Relaxed structures: P63/mcm Zr5Si3(10-10) on Pm-3m FeCo(110)

1 cell of Zr5Si3(10-10) on 4 of FeCo(110), with [0001] along [001]; the film is strained by +1.9% and +0.2% in the plane and −0.4% along its normal. The learned potential PET-MAD placed the film on the substrate, for up to three pairs of terminations. DFT then relaxed up to 6 Å on each side of the interface, with the rest of the substrate held and the rest of the film rigid, and the same atoms of each slab alone.

The strained slab of P63/mcm Zr5Si3(10-10) alone (12 Si and 20 Zr atoms), relaxed in r2SCAN+rVV10:
32
Lattice="5.6559 0 0 0 7.9986 0 0 0 25.6" pbc="T T F"
Si 1.415 0.41 6.721
Si 4.244 3.591 6.721
Zr 0.003 5.999 7.087
Zr 2.83 6 7.085
Zr 4.245 0.997 7.571
Zr 1.417 3.003 7.571
Si 1.417 5.074 9.343
Si 4.243 6.924 9.344
Zr 4.244 4.057 9.387
Zr 1.415 7.94 9.387
Zr 4.244 0.992 11.109
Zr 1.416 3.008 11.109
Zr 0.002 5.998 11.652
Zr 2.83 6 11.654
Si 1.417 0.439 12.04
Si 4.244 3.559 12.04
Si 1.417 4.44 13.56
Si 4.245 7.558 13.56
Zr 0.002 1.999 13.947
Zr 2.831 2 13.946
Zr 4.242 4.991 14.495
Zr 1.415 7.007 14.496
Zr 4.242 0.031 16.205
Zr 1.413 3.969 16.206
Si 1.418 1.075 16.258
Si 4.244 2.923 16.257
Zr 4.246 4.988 18.035
Zr 1.416 7.01 18.035
Zr 0 1.999 18.493
Zr 2.832 2.004 18.494
Si 1.414 4.417 18.874
Si 4.242 7.58 18.869

The interface (24 Co, 24 Fe, 12 Si and 20 Zr atoms), relaxed in r2SCAN+rVV10:
80
Lattice="5.6559 0 0 0 7.9986 0 0 0 38.4" pbc="T T F"
Co 1.414 0 7.317
Co 4.242 0 7.317
Fe 0 2 7.317
Fe 2.828 2 7.317
Co 1.414 3.999 7.317
Co 4.242 3.999 7.317
Fe 0 5.999 7.317
Fe 2.828 5.999 7.317
Fe 0 0 9.317
Fe 2.828 0 9.317
Co 1.414 2 9.317
Co 4.242 2 9.317
Fe 0 3.999 9.317
Fe 2.828 3.999 9.317
Co 1.414 5.999 9.317
Co 4.242 5.999 9.317
Co 1.414 0 11.317
Co 4.242 0 11.317
Fe 0 2 11.317
Fe 2.828 2 11.317
Co 1.414 3.999 11.317
Co 4.242 3.999 11.317
Fe 0 5.999 11.317
Fe 2.828 5.999 11.317
Co 1.414 1.995 13.3
Co 4.242 2.004 13.301
Fe 0.005 4.001 13.316
Fe 2.823 4.001 13.316
Co 1.413 6 13.312
Co 4.242 5.997 13.312
Fe 2.833 7.996 13.316
Fe 5.651 7.997 13.316
Co 4.242 0 15.317
Fe 0.003 2 15.284
Fe 2.825 1.999 15.284
Co 1.414 3.998 15.32
Co 4.241 4.014 15.297
Fe 0 5.998 15.319
Fe 2.828 5.998 15.319
Co 1.413 7.982 15.298
Co 1.415 1.989 17.207
Co 4.242 2.007 17.183
Co 1.414 5.946 17.294
Co 4.241 6.052 17.292
Fe 0.069 7.987 17.349
Fe 2.759 7.985 17.349
Fe 2.902 4.012 17.352
Fe 5.58 4.011 17.352
Zr 4.24 0.921 19.449
Zr 1.412 3.15 19.457
Zr 2.827 6.03 19.708
Zr 5.654 6.03 19.707
Si 1.413 0.468 19.833
Si 4.24 3.598 19.851
Si 4.241 7.526 21.747
Si 1.412 4.542 21.75
Zr 2.826 2.035 22.039
Zr 5.654 2.034 22.04
Zr 4.24 4.967 22.562
Zr 1.413 7.1 22.562
Zr 4.24 0.068 24.361
Si 1.413 1.151 24.361
Si 4.24 2.917 24.361
Zr 1.413 4.001 24.361
Zr 4.241 5.021 26.106
Zr 1.412 7.047 26.108
Zr 2.827 2.036 26.661
Zr 5.654 2.035 26.66
Si 1.414 4.461 27.036
Si 4.242 7.604 27.035
Si 1.415 0.475 28.58
Si 4.241 3.594 28.58
Zr 2.827 6.035 28.898
Zr 5.655 6.035 28.898
Zr 4.24 1.027 29.514
Zr 1.414 3.042 29.515
Zr 4.237 4.229 31.164
Si 1.409 5.12 31.166
Si 4.241 6.951 31.163
Zr 1.409 7.841 31.163

The strained slab of P63/mcm Zr5Si3(10-10) alone (12 Si and 20 Zr atoms), relaxed in r2SCAN+rVV10:
32
Lattice="5.6559 0 0 0 7.9986 0 0 0 25.6" pbc="T T F"
Zr 4.242 0.919 6.917
Zr 1.414 3.163 6.918
Si 1.414 0.499 7.438
Si 4.242 3.583 7.438
Zr 0 6.04 7.412
Zr 2.828 6.041 7.412
Si 1.414 4.502 9.273
Si 4.242 7.578 9.273
Zr 0 2.04 9.559
Zr 2.828 2.04 9.559
Zr 4.242 4.983 10.121
Zr 1.414 7.097 10.121
Zr 4.241 0.074 11.892
Si 1.415 1.158 11.892
Si 4.241 2.924 11.892
Zr 1.414 4.007 11.892
Zr 4.242 5.027 13.637
Zr 1.413 7.054 13.639
Zr 0 2.041 14.191
Zr 2.828 2.042 14.192
Si 1.415 4.468 14.567
Si 4.244 7.611 14.566
Si 1.416 0.481 16.111
Si 4.242 3.6 16.111
Zr 0 6.041 16.428
Zr 2.828 6.041 16.429
Zr 4.241 1.033 17.044
Zr 1.415 3.048 17.046
Zr 4.238 4.235 18.695
Si 1.411 5.127 18.696
Si 4.242 6.957 18.694
Zr 1.41 7.848 18.694

The interface (24 Co, 24 Fe, 12 Si and 20 Zr atoms), relaxed in r2SCAN+rVV10:
80
Lattice="5.6559 0 0 0 7.9986 0 0 0 38.4" pbc="T T F"
Co 1.414 0 7.243
Co 4.242 0 7.243
Fe 0 2 7.243
Fe 2.828 2 7.243
Co 1.414 3.999 7.243
Co 4.242 3.999 7.243
Fe 0 5.999 7.243
Fe 2.828 5.999 7.243
Fe 0 0 9.243
Fe 2.828 0 9.243
Co 1.414 2 9.243
Co 4.242 2 9.243
Fe 0 3.999 9.243
Fe 2.828 3.999 9.243
Co 1.414 5.999 9.243
Co 4.242 5.999 9.243
Co 1.414 0 11.242
Co 4.242 0 11.242
Fe 0 2 11.242
Fe 2.828 2 11.242
Co 1.414 3.999 11.242
Co 4.242 3.999 11.242
Fe 0 5.999 11.242
Fe 2.828 5.999 11.242
Fe 0.001 0.002 13.249
Fe 2.829 0.003 13.25
Co 1.414 2.001 13.214
Co 4.244 2 13.233
Fe 0.001 4.003 13.242
Fe 2.829 4.001 13.241
Co 1.416 6.003 13.233
Co 4.242 6.003 13.214
Fe 0.045 1.994 15.207
Fe 2.787 1.993 15.205
Co 1.419 3.992 15.238
Co 4.244 4.004 15.237
Fe 2.873 6.003 15.206
Fe 5.614 6.003 15.205
Co 1.415 0.005 15.26
Co 4.245 7.991 15.262
Co 4.243 1.995 16.963
Co 1.415 6.003 16.963
Co 1.412 1.98 17.269
Fe 0.013 4.003 17.305
Fe 2.842 3.995 17.304
Co 4.24 6.019 17.268
Fe 2.837 0.006 17.378
Fe 0.01 7.991 17.379
Zr 4.322 1.968 19.326
Si 1.477 3.17 19.287
Si 4.3 4.827 19.286
Zr 1.494 6.028 19.325
Zr 1.473 1.011 20.935
Zr 4.301 6.987 20.935
Zr 0.061 4.001 21.521
Zr 2.889 3.998 21.524
Si 4.305 1.549 21.962
Si 1.475 6.449 21.962
Si 1.476 2.43 23.44
Si 4.305 5.568 23.44
Zr 0.062 0 23.845
Zr 2.89 7.998 23.844
Zr 4.304 2.986 24.387
Zr 1.477 5.012 24.389
Si 4.304 0.883 26.134
Zr 1.477 1.967 26.134
Zr 4.304 6.032 26.134
Si 1.478 7.115 26.134
Zr 4.301 2.975 27.867
Zr 1.474 5.023 27.866
Zr 0.063 0.001 28.45
Zr 2.89 0.001 28.452
Si 1.48 2.469 28.784
Si 4.305 5.531 28.782
Si 4.307 1.55 30.434
Si 1.48 6.452 30.431
Zr 0.06 4.003 30.684
Zr 2.892 4.004 30.687
Zr 1.474 1.065 31.123
Zr 4.302 6.937 31.123

The strained slab of P63/mcm Zr5Si3(10-10) alone (12 Si and 20 Zr atoms), relaxed in r2SCAN+rVV10:
32
Lattice="5.6559 0 0 0 7.9986 0 0 0 25.6" pbc="T T F"
Zr 4.354 2.16 6.887
Si 1.525 3.112 6.869
Si 4.356 4.879 6.869
Zr 1.527 5.832 6.887
Zr 1.528 1.016 8.545
Zr 4.356 6.974 8.545
Zr 0.113 3.995 9.14
Zr 2.941 3.995 9.139
Si 4.355 1.544 9.481
Si 1.527 6.447 9.482
Si 1.527 2.43 11.027
Si 4.355 5.561 11.028
Zr 0.114 7.995 11.411
Zr 2.941 7.995 11.41
Zr 4.355 2.982 11.961
Zr 1.528 5.008 11.963
Si 4.355 0.879 13.708
Zr 1.528 1.963 13.708
Zr 4.354 6.028 13.708
Si 1.528 7.112 13.708
Zr 4.352 2.971 15.441
Zr 1.525 5.019 15.44
Zr 0.114 7.996 16.024
Zr 2.941 7.996 16.026
Si 1.531 2.465 16.358
Si 4.356 5.527 16.356
Si 4.358 1.546 18.008
Si 1.53 6.448 18.005
Zr 0.111 3.999 18.258
Zr 2.943 4 18.261
Zr 1.525 1.061 18.697
Zr 4.353 6.933 18.697
